Relaxed structures: P4mm BaTiO3(100) on F-43m ZnSe(100)

2 cells of BaTiO3(100) on 2 of ZnSe(100), with [01-1] along [001]; the film is strained by +0.4% and −1.1% in the plane and +0.6% along its normal. The learned potential PET-MAD placed the film on the substrate, for up to three pairs of terminations. DFT then relaxed up to 6 Å on each side of the interface, with the rest of the substrate held and the rest of the film rigid, and the same atoms of each slab alone.

The interface (10 Ba, 30 O, 14 Se, 10 Ti and 14 Zn atoms), relaxed in r2SCAN+rVV10:
78
Lattice="3.9914 3.9914 0 -3.9914 3.9914 0 0 0 51.2" pbc="T T F"
Zn 1.99 2.002 6.729
Se 0.238 5.988 6.848
Se -0.246 1.996 6.852
Zn -0.005 3.993 8.315
Zn 3.988 3.991 8.314
Se -2 4.002 9.744
Se 1.991 3.98 9.743
Zn -1.996 1.996 11.155
Zn 1.996 1.996 11.155
Se 0 1.996 12.566
Se 0 5.987 12.566
Zn 0 0 13.978
Zn 0 3.991 13.978
Se -1.996 3.991 15.389
Se 1.996 3.991 15.389
Zn -1.996 1.996 16.8
Zn 1.996 1.996 16.8
Se 0 1.996 18.211
Se 0 5.987 18.211
Zn -3.987 3.991 19.628
Zn -0.002 3.991 19.612
Se -1.983 3.991 21.032
Se 1.984 3.991 21.023
Zn 1.979 2.001 22.447
Zn 1.974 5.98 22.445
Se -0.013 1.79 23.853
Se -0.011 6.199 23.853
Zn -0.05 3.992 24.597
O 0.084 4.016 26.517
Ti 0.259 1.853 26.64
O -1.946 1.998 26.598
O -1.964 5.969 26.597
Ti 0.272 6.032 26.648
O -3.885 3.983 26.678
Ba -1.789 3.961 28.523
Ba 2.136 3.953 28.512
O 0.11 2.003 28.566
O 0.117 5.971 28.56
Ti 0.222 1.895 30.564
O -1.906 1.999 30.561
O -3.87 4.022 30.551
O 0.124 4.028 30.565
Ti 0.224 5.895 30.573
O -1.906 5.989 30.558
O 0.122 1.998 32.546
Ba -1.825 3.944 32.547
Ba 2.167 3.944 32.547
O 0.122 5.989 32.546
Ti 0.22 1.89 34.547
O -1.906 2.017 34.546
O -3.87 4.032 34.547
O 0.122 4.032 34.547
Ti 0.22 5.882 34.547
O -1.906 6.009 34.546
O 0.122 1.998 36.546
Ba -1.825 3.944 36.546
Ba 2.167 3.944 36.546
O 0.122 5.989 36.546
Ti 0.22 1.89 38.547
O -1.906 2.017 38.546
O -3.87 4.032 38.546
O 0.122 4.032 38.546
Ti 0.22 5.882 38.547
O -1.906 6.009 38.546
O 0.124 1.996 40.523
Ba -1.829 3.948 40.517
Ba 2.162 3.948 40.517
O 0.124 5.987 40.523
Ti 0.182 1.93 42.576
O -1.879 1.985 42.562
O -3.858 4 42.562
O 0.134 4 42.562
Ti 0.182 5.921 42.576
O -1.879 5.976 42.562
Ba -1.832 3.949 44.431
Ba 2.159 3.949 44.431
O 0.125 1.994 44.473
O 0.125 5.986 44.473

The strained slab of P4mm BaTiO3(100) alone (10 Ba, 30 O and 10 Ti atoms), relaxed in r2SCAN+rVV10:
50
Lattice="3.9914 3.9914 0 -3.9914 3.9914 0 0 0 32" pbc="T T F"
O -1.957 2.034 7.05
O 2.034 2.033 7.051
O -3.907 4.074 7.05
O 0.084 4.076 7.05
Ti 0.224 1.892 7.166
Ti 0.225 5.884 7.166
O 0.117 2 9.044
Ba 2.158 3.95 8.963
Ba -1.833 3.95 8.963
O 0.118 5.991 9.044
O -1.909 1.999 11.043
O -3.872 4.027 11.043
O 0.119 4.027 11.043
O -1.909 5.99 11.043
Ti 0.225 1.892 11.057
Ti 0.225 5.884 11.057
O 0.122 1.996 13.028
Ba -1.825 3.942 13.029
Ba 2.166 3.942 13.029
O 0.122 5.987 13.028
Ti 0.219 1.889 15.03
O -1.907 2.015 15.028
O -3.87 4.03 15.029
O 0.121 4.03 15.029
Ti 0.219 5.88 15.03
O -1.907 6.007 15.028
O 0.122 1.996 17.028
Ba -1.825 3.942 17.028
Ba 2.166 3.942 17.028
O 0.122 5.987 17.028
Ti 0.219 1.889 19.029
O -1.907 2.015 19.028
O -3.87 4.03 19.028
O 0.121 4.03 19.028
Ti 0.219 5.88 19.029
O -1.907 6.007 19.028
O 0.124 1.994 21.006
Ba -1.83 3.946 21
Ba 2.161 3.946 21
O 0.124 5.986 21.006
O -1.879 1.983 23.044
O -3.858 3.998 23.044
O 0.133 3.998 23.044
O -1.879 5.975 23.044
Ti 0.182 1.928 23.058
Ti 0.182 5.92 23.058
Ba -1.833 3.947 24.913
Ba 2.159 3.947 24.913
O 0.124 1.993 24.955
O 0.124 5.984 24.955

The interface (10 Ba, 30 O, 14 Se, 10 Ti and 14 Zn atoms), relaxed in r2SCAN+rVV10:
78
Lattice="3.9914 3.9914 0 -3.9914 3.9914 0 0 0 51.2" pbc="T T F"
Zn 1.99 2.002 6.6
Se -0.246 1.996 6.724
Se 0.238 5.988 6.72
Zn -0.005 3.993 8.187
Zn 3.988 3.991 8.186
Se -2 4.002 9.616
Se 1.991 3.98 9.615
Zn -1.996 1.996 11.027
Zn 1.996 1.996 11.027
Se 0 1.996 12.438
Se 0 5.987 12.438
Zn 0 0 13.85
Zn 0 3.991 13.85
Se -1.996 3.991 15.261
Se 1.996 3.991 15.261
Zn -1.996 1.996 16.672
Zn 1.996 1.996 16.672
Se 0 1.996 18.083
Se 0 5.987 18.083
Zn -3.989 3.991 19.49
Zn 0.004 3.992 19.482
Se -1.987 3.992 20.889
Se 1.993 3.992 20.892
Zn -1.989 1.998 22.292
Zn -1.991 5.986 22.291
Se 0.005 1.828 23.743
Se 0.005 6.159 23.738
Zn 0.019 3.996 24.625
O 0.04 3.991 26.554
Ba -1.985 2.019 26.676
Ba -1.977 6.005 26.678
O -3.926 3.971 26.797
Ti -0.019 0.058 28.592
O 0.047 1.994 28.634
O -1.905 3.983 28.624
O 2.033 3.984 28.618
O 0.047 5.939 28.638
Ti -0.01 4.042 28.688
O 0.047 3.984 30.628
Ba -1.984 2.023 30.654
Ba 2.006 2.024 30.655
O -3.934 3.974 30.696
Ti -0.053 0.083 32.648
O 0.074 1.949 32.647
O -1.903 3.977 32.647
O 2.089 3.977 32.647
Ti -0.053 4.074 32.648
O 0.074 5.94 32.647
Ba -1.991 2.03 34.647
Ba 2.001 2.03 34.647
O -3.937 3.977 34.646
O 0.054 3.977 34.646
Ti -0.053 0.083 36.647
O 0.074 1.949 36.646
O -1.903 3.977 36.646
O 2.089 3.977 36.646
Ti -0.053 4.074 36.647
O 0.074 5.94 36.646
Ba -1.991 2.03 38.646
Ba 2.001 2.03 38.646
O -3.937 3.977 38.645
O 0.054 3.977 38.645
Ti -0.052 0.085 40.614
O 0.061 1.945 40.631
O -1.9 3.974 40.631
O 2.092 3.974 40.631
Ti -0.052 4.077 40.614
O 0.061 5.936 40.631
O -3.934 3.974 42.625
O 0.058 3.974 42.625
Ba -1.987 2.026 42.703
Ba 2.004 2.026 42.703
Ti -0.051 0.091 44.509
Ti -0.051 4.082 44.509
O 0.09 1.9 44.631
O -1.857 3.942 44.632
O 2.135 3.942 44.632
O 0.09 5.891 44.631

The strained slab of P4mm BaTiO3(100) alone (10 Ba, 30 O and 10 Ti atoms), relaxed in r2SCAN+rVV10:
50
Lattice="3.9914 3.9914 0 -3.9914 3.9914 0 0 0 32" pbc="T T F"
O -3.939 3.985 7.04
O 0.052 3.985 7.04
Ba -1.981 2.018 7.084
Ba 2.01 2.018 7.084
Ti -0.009 0.043 8.941
Ti -0.009 4.034 8.941
O 0.046 1.982 8.957
O -1.934 3.991 8.957
O 2.058 3.991 8.957
O 0.046 5.973 8.957
Ba -1.983 2.022 10.998
Ba 2.009 2.023 10.998
O -3.938 3.982 10.985
O 0.053 3.982 10.985
Ti -0.051 0.084 12.971
O 0.076 1.95 12.97
O -1.901 3.977 12.97
O 2.091 3.977 12.97
Ti -0.051 4.075 12.971
O 0.076 5.941 12.97
Ba -1.989 2.031 14.97
Ba 2.003 2.031 14.97
O -3.935 3.978 14.969
O 0.056 3.978 14.969
Ti -0.051 0.084 16.97
O 0.076 1.95 16.969
O -1.901 3.977 16.969
O 2.091 3.977 16.969
Ti -0.051 4.075 16.97
O 0.076 5.941 16.969
Ba -1.989 2.031 18.969
Ba 2.003 2.031 18.969
O -3.935 3.978 18.968
O 0.056 3.978 18.968
Ti -0.05 0.086 20.937
Ti -0.05 4.077 20.937
O 0.063 1.946 20.954
O -1.898 3.975 20.954
O 2.093 3.975 20.954
O 0.062 5.937 20.954
O -3.932 3.975 22.948
O 0.06 3.975 22.948
Ba -1.985 2.027 23.027
Ba 2.006 2.027 23.027
Ti -0.049 0.091 24.832
Ti -0.049 4.083 24.832
O 0.092 1.901 24.954
O -1.855 3.943 24.955
O 2.137 3.943 24.955
O 0.092 5.892 24.954

The interface (10 Ba, 30 O, 14 Se, 10 Ti and 14 Zn atoms), relaxed in r2SCAN+rVV10:
78
Lattice="3.9914 3.9914 0 -3.9914 3.9914 0 0 0 56" pbc="T T F"
Se -0.01 1.993 7.492
Zn -0.003 0.492 9.218
Zn 0 3.499 9.215
Se -1.997 3.993 10.536
Se 1.991 3.994 10.538
Zn -1.974 5.989 11.965
Zn 1.976 5.99 11.967
Se 0 1.996 13.372
Se 0 5.987 13.372
Zn 0 0 14.783
Zn 0 3.991 14.783
Se -1.996 3.991 16.194
Se 1.996 3.991 16.194
Zn -1.996 1.996 17.605
Zn 1.996 1.996 17.605
Se 0 1.996 19.017
Se 0 5.987 19.017
Zn 0 0 20.428
Zn 0 3.991 20.428
Se 1.996 3.992 21.825
Se -1.995 3.992 21.856
Zn 1.996 2.025 23.243
Zn 1.996 5.958 23.243
Se 0.001 1.99 24.676
Se 0.001 5.994 24.676
Zn -3.487 3.992 26.003
Zn -0.469 3.991 25.976
Se -1.958 3.991 27.726
Ba 1.539 2.005 30.628
O -0.395 3.963 30.617
O 3.565 3.963 30.609
Ba 1.539 5.989 30.628
O -0.422 1.957 32.527
O -2.4 3.968 32.518
Ti -0.477 4.021 32.501
O 1.591 3.969 32.536
Ti 3.511 4.021 32.497
O -0.422 5.949 32.527
Ba 1.542 2.003 34.554
O -0.415 3.96 34.566
O 3.581 3.96 34.567
Ba 1.542 5.995 34.554
O -0.391 1.929 36.535
O -2.367 3.957 36.535
O 1.624 3.957 36.535
Ti -0.517 4.054 36.536
Ti 3.474 4.054 36.536
O -0.391 5.92 36.535
Ba 1.536 2.01 38.535
O -0.41 3.957 38.534
O 3.581 3.957 38.534
Ba 1.536 6.001 38.535
O -0.391 1.929 40.534
O -2.367 3.957 40.534
O 1.624 3.957 40.534
Ti -0.517 4.054 40.535
Ti 3.474 4.054 40.535
O -0.391 5.92 40.534
Ba 1.536 2.01 42.534
O -0.41 3.957 42.533
O 3.581 3.957 42.533
Ba 1.536 6.001 42.534
O -0.404 1.925 44.519
O -2.364 3.954 44.519
O 1.627 3.954 44.519
Ti -0.517 4.057 44.502
Ti 3.475 4.057 44.502
O -0.404 5.916 44.519
O -0.407 3.954 46.513
O 3.585 3.954 46.513
Ba 1.54 2.006 46.592
Ba 1.54 5.998 46.592
Ti -0.516 4.062 48.397
Ti 3.476 4.062 48.397
O -0.374 1.88 48.519
O -2.321 3.922 48.52
O 1.67 3.922 48.52
O -0.374 5.871 48.519
